Relaxed structures: R-3m Bi(01-12) on I4/mmm Li2CN2(101)

4 cells of Bi(01-12) on 5 of Li2CN2(101), with [01-1-1] along [10-1]; the film is strained by +0.4% and −1.4% in the plane and +0.5% along its normal. The learned potential PET-MAD placed the film on the substrate, for up to three pairs of terminations. DFT then relaxed up to 6 Å on each side of the interface, with the rest of the substrate held and the rest of the film rigid, and the same atoms of each slab alone.

The interface (Bi32C30Li60N60), relaxed in r2SCAN+rVV10:
182
Lattice="0 9.4536 0 -9.088 4.7268 0 0 0 44.8" pbc="T T F"
Li -5.453 4.276 7.086
Li -1.818 4.276 7.086
Li -7.27 9.003 7.086
Li -3.635 9.003 7.086
Li 0 9.003 7.086
N -3.633 3.525 7.378
N -9.085 8.252 7.378
N -5.45 8.252 7.378
N -1.815 8.252 7.378
N -7.268 12.978 7.378
C -3.634 2.38 7.804
C -9.087 7.107 7.804
C -5.452 7.107 7.804
C -1.817 7.107 7.804
C -7.269 11.834 7.804
N 0 1.229 8.238
N -5.453 5.955 8.238
N -1.818 5.955 8.238
N -7.27 10.682 8.238
N -3.635 10.682 8.238
Li -7.269 5.126 8.64
Li -3.634 5.126 8.64
Li -9.087 9.853 8.64
Li -5.452 9.853 8.64
Li -1.817 9.853 8.64
Li -0.003 1.141 10.3
Li -5.455 5.868 10.3
Li -1.82 5.868 10.3
Li -7.273 10.595 10.3
Li -3.638 10.594 10.3
N -7.272 4.997 10.692
N -3.637 4.997 10.692
N -0.002 4.997 10.692
N -5.454 9.723 10.692
N -1.819 9.723 10.692
C -7.271 3.862 11.152
C -3.636 3.862 11.152
C -0.001 3.862 11.152
C -5.454 8.589 11.152
C -1.819 8.589 11.152
N -3.635 2.727 11.613
N 0 2.727 11.613
N -5.453 7.453 11.613
N -1.818 7.453 11.613
N -7.27 12.18 11.613
Li -1.818 1.848 11.979
Li -7.27 6.575 11.979
Li -3.635 6.575 11.979
Li 0 6.575 11.979
Li -5.453 11.302 11.979
Li -3.635 2.547 13.657
Li 0 2.547 13.657
Li -5.453 7.274 13.657
Li -1.818 7.274 13.657
Li -7.27 12.001 13.657
N -1.818 1.669 14.022
N -7.27 6.396 14.022
N -3.635 6.396 14.022
N 0 6.396 14.022
N -5.453 11.123 14.022
C -7.27 5.26 14.496
C -3.635 5.26 14.496
C 0 5.26 14.496
C -5.453 9.987 14.496
C -1.818 9.987 14.496
N -7.27 4.124 14.969
N -3.635 4.124 14.969
N 0 4.124 14.969
N -5.453 8.851 14.969
N -1.818 8.851 14.969
Li -5.453 3.246 15.335
Li -1.818 3.246 15.335
Li -7.27 7.973 15.335
Li -3.635 7.973 15.335
Li 0 7.973 15.335
Li -7.27 3.945 17.012
Li -3.635 3.945 17.012
Li 0 3.945 17.012
Li -5.453 8.672 17.012
Li -1.818 8.672 17.012
N -5.453 3.067 17.378
N -1.818 3.067 17.378
N -7.27 7.794 17.378
N -3.635 7.794 17.378
N 0 7.794 17.378
C -1.818 1.931 17.851
C -7.27 6.658 17.851
C -3.635 6.658 17.851
C 0 6.658 17.851
C -5.453 11.385 17.851
N -7.27 5.522 18.324
N -3.635 5.522 18.324
N 0 5.522 18.324
N -5.453 10.249 18.324
N -1.818 10.249 18.324
Li -5.453 4.644 18.69
Li -1.818 4.644 18.69
Li -7.27 9.371 18.69
Li -3.635 9.371 18.69
Li 0 9.371 18.69
Li -7.27 5.343 20.368
Li -3.635 5.343 20.368
Li 0 5.343 20.368
Li -5.453 10.07 20.368
Li -1.818 10.07 20.368
N -5.453 4.473 20.74
N -1.817 4.472 20.737
N -7.27 9.199 20.736
N -3.635 9.199 20.738
N 0 9.2 20.74
C -5.454 3.333 21.197
C -1.819 3.334 21.199
C -7.27 8.062 21.2
C -3.633 8.061 21.198
C -9.086 12.787 21.197
N -1.82 2.197 21.661
N -7.27 6.926 21.665
N -3.632 6.923 21.659
N -9.085 11.647 21.652
N -5.455 11.647 21.654
Li 0 1.339 22.04
Li -5.453 6.065 22.039
Li -1.817 6.06 22.032
Li -7.27 10.784 22.03
Li -3.635 10.787 22.035
Li -1.823 2.046 23.709
Li -7.269 6.782 23.719
Li -3.628 6.771 23.705
Li -9.085 11.485 23.688
Li -5.455 11.486 23.69
N -0.002 1.236 24.104
N -1.811 5.936 24.1
N -5.449 5.961 24.102
N -7.27 10.649 24.101
N -3.641 10.667 24.103
C -9.082 4.794 24.494
C -5.459 4.795 24.495
C -1.827 4.783 24.526
C -7.269 9.505 24.549
C -3.624 9.511 24.523
N -5.469 3.635 24.885
N -3.609 8.359 24.94
N -9.075 13.087 24.879
N -1.842 3.634 24.951
N -7.268 8.361 24.994
Li -7.273 12.326 25.238
Li -3.667 2.874 25.264
Li -0.018 2.874 25.295
Li -5.429 7.601 25.291
Li -1.787 7.598 25.258
Bi -0.392 6.015 27.945
Bi -4.984 10.74 27.947
Bi -0.432 1.266 28.001
Bi -4.928 5.995 27.998
Bi -7.168 4.011 28.201
Bi -2.586 3.976 28.189
Bi -7.176 8.682 28.175
Bi -2.67 8.715 28.187
Bi -0.364 6.303 31.01
Bi -4.905 11.037 31.014
Bi -0.361 1.618 31.061
Bi -4.908 6.337 31.056
Bi -2.695 3.667 31.25
Bi -2.67 8.39 31.244
Bi -7.229 13.1 31.239
Bi -7.223 8.41 31.258
Bi -0.362 1.545 34.545
Bi -4.906 6.272 34.545
Bi -0.362 6.272 34.545
Bi -4.906 10.999 34.545
Bi -7.178 4.221 34.605
Bi -2.634 4.221 34.605
Bi -7.178 8.948 34.605
Bi -2.634 8.948 34.605
Bi -0.355 1.808 37.595
Bi -4.899 6.535 37.595
Bi -0.355 6.535 37.595
Bi -4.899 11.262 37.595
Bi -7.17 3.819 37.693
Bi -2.626 3.818 37.693
Bi -7.17 8.545 37.693
Bi -2.626 8.545 37.693

The strained slab of R-3m Bi(01-12) alone (Bi32), relaxed in r2SCAN+rVV10:
32
Lattice="0 9.4536 0 -9.088 4.7268 0 0 0 23.04" pbc="T T F"
Bi -0.412 1.338 6.673
Bi -4.955 6.065 6.673
Bi -0.411 6.065 6.673
Bi -4.956 10.792 6.673
Bi -7.171 4.04 6.861
Bi -2.627 4.04 6.861
Bi -7.171 8.766 6.861
Bi -2.628 8.766 6.861
Bi -0.35 1.645 9.743
Bi -4.894 6.372 9.744
Bi -0.35 6.372 9.743
Bi -4.894 11.099 9.743
Bi -2.672 3.708 9.911
Bi -7.216 8.435 9.911
Bi -2.671 8.435 9.911
Bi -7.215 13.162 9.911
Bi -0.38 1.481 13.21
Bi -4.924 6.208 13.21
Bi -0.38 6.208 13.21
Bi -4.924 10.935 13.21
Bi -7.197 4.157 13.271
Bi -2.653 4.157 13.271
Bi -7.197 8.884 13.271
Bi -2.653 8.884 13.271
Bi -0.373 1.744 16.26
Bi -4.918 6.47 16.26
Bi -0.373 6.47 16.26
Bi -4.918 11.197 16.26
Bi -7.189 3.754 16.358
Bi -2.645 3.754 16.358
Bi -7.189 8.481 16.358
Bi -2.645 8.481 16.358
